Relaxed surfaces of InTe (I4/mcm)

Miller indices refer to the conventional cell with roughly a = 8.3 Å, c = 7.1 Å. A slab's termination, or an adsorbate's site, needn't be the most stable one. Unless it was free, the lattice is the bulk crystal's, which may come from another functional.

A (110) slab (12 In and 12 Te atoms), relaxed in PBEsol with the first 12 atoms held:
24
Lattice="6.8493 0 0 -3.1897 6.0613 0 0 0 31.9304" pbc="T T F"
Te 4.34 1.515 12.313
In 0.915 1.515 13.033
In 2.745 4.546 13.033
Te -0.68 4.546 13.754
In 3.425 0 15.965
Te 6.233 0.372 15.965
Te 2.447 2.658 15.965
In -1.595 3.031 15.965
Te -0.68 4.546 18.176
In 0.915 1.515 18.897
In 2.745 4.546 18.897
Te 4.34 1.515 19.617
In 0.915 1.515 7.539
Te 4.34 1.515 7.875
In 5.185 3.036 10.07
Te 1.156 3.369 10.113
Te -2.516 5.723 10.113
In 0.305 6.056 10.07
Te 1.156 3.369 21.818
Te -2.516 5.723 21.818
In 5.185 3.036 21.86
In 0.305 6.056 21.86
Te 4.34 1.515 24.055
In 0.915 1.515 24.392

A (110) slab (12 In and 12 Te atoms), relaxed in PBEsol with the first 12 atoms held:
24
Lattice="6.8493 0 0 -3.1897 6.0613 0 0 0 31.21" pbc="T T F"
Te 4.34 1.515 12.313
In 0.915 1.515 13.033
In 2.745 4.546 13.033
Te -0.68 4.546 13.754
In 3.425 0 15.965
Te 6.233 0.372 15.965
Te 2.447 2.658 15.965
In -1.595 3.031 15.965
Te -0.68 4.546 18.176
In 0.915 1.515 18.897
In 2.745 4.546 18.897
Te 4.34 1.515 19.617
In 0.915 1.515 7.437
In 2.745 4.546 7.437
Te 4.34 1.515 7.77
Te 1.234 3.39 9.987
Te -2.594 5.702 9.987
In 3.444 0.032 10.082
In 5.235 2.999 10.082
Te 1.2 3.411 21.623
Te -2.56 5.681 21.623
In 3.426 0.003 21.873
In 5.253 3.028 21.873
Te 4.34 1.515 23.975

A (100) slab (12 In and 12 Te atoms), relaxed in PBEsol with the first 8 atoms held:
24
Lattice="7.0805 0 0 0 8.2922 0 0 0 25.7594" pbc="T T F"
Te 3.54 1.564 11.316
Te 0 6.729 11.316
In 1.77 0 12.88
In 5.31 0 12.88
In 1.77 4.146 12.88
In 5.31 4.146 12.88
Te 0 1.564 14.443
Te 3.54 6.729 14.443
Te 3.54 2.538 7.2
Te 0 5.754 7.2
In 1.77 4.146 8.635
In 5.31 4.146 8.635
In 1.77 0 8.897
In 5.31 0 8.897
Te 0 2.608 10.272
Te 3.54 5.684 10.272
Te 3.54 2.608 15.488
Te 0 5.684 15.488
In 1.77 0 16.862
In 5.31 0 16.862
In 1.77 4.146 17.124
In 5.31 4.146 17.124
Te 0 2.538 18.559
Te 3.54 5.754 18.559

A (310) slab (16 In and 16 Te atoms), relaxed in PBEsol with the first 12 atoms held:
32
Lattice="7.0805 0 0 -3.5402 13.1111 0 0 0 26.1623" pbc="T T F"
Te 3.54 10.811 11.126
In 1.77 3.933 11.77
In 5.31 3.933 11.77
Te 0 10.167 12.414
Te 0 5.911 12.759
In 1.77 0 13.081
In 5.31 0 13.081
Te 3.54 7.2 13.403
Te 3.54 2.944 13.748
In -1.77 9.178 14.392
In 1.77 9.178 14.392
Te 0 2.3 15.037
Te 3.54 12.765 7.171
In 1.777 2.35 8.086
In 5.303 2.35 8.086
Te 0 9.673 8.152
In -1.778 11.625 9.047
In 1.778 11.625 9.047
Te 3.54 4.795 9.716
Te 3.54 0.544 10.032
Te 0 1.951 10.719
In -1.808 7.98 10.652
In 1.808 7.98 10.652
Te 3.54 11.156 15.281
In 1.758 5.069 15.621
In 5.323 5.069 15.621
Te 0 12.511 15.891
Te 0 8.083 16.248
In 1.774 1.274 17.083
In 5.307 1.274 17.083
Te 3.54 3.335 17.86
Te 0 0.403 18.969

A (321) slab (20 In and 20 Te atoms), relaxed in PBEsol with the first 16 atoms held:
40
Lattice="6.8493 0 0 2.2999 16.2481 0 0 0 25.0266" pbc="T T F"
Te 4.873 14.116 10.738
In 0.915 5.645 10.873
In 2.065 13.769 10.873
Te 2.51 2.559 11.295
Te 4.34 5.905 11.545
In 5.934 2.819 11.966
In 7.084 10.943 11.966
Te 4.276 10.595 12.101
Te 1.213 8.464 12.926
In 5.255 8.116 13.06
In 6.404 16.24 13.06
Te 7.999 13.154 13.482
Te 0.68 0.252 13.732
In 3.425 5.29 14.154
In 4.575 13.414 14.154
Te 7.466 4.943 14.288
Te 2.448 0.896 7.189
Te 2.455 5.619 7.799
In 6.289 14.421 7.849
In 5.126 6.035 8.41
Te 6.232 3.504 8.52
In 3.44 3.08 8.625
Te 6.45 8.357 8.834
In 4.673 10.977 8.931
Te 7.941 11.575 9.369
In 2.663 8.427 9.737
In 1.559 0.379 9.769
Te 7.914 16.215 9.931
Te 4.425 2.844 15.095
In 1.63 2.432 15.258
In 2.827 10.632 15.289
Te 4.398 7.484 15.657
In 7.666 8.082 16.096
Te 5.889 10.702 16.193
In 8.899 15.979 16.401
Te 6.107 15.555 16.507
In 7.213 13.024 16.617
In 6.05 4.638 17.177
Te 3.034 13.44 17.228
Te 0.742 1.915 17.837
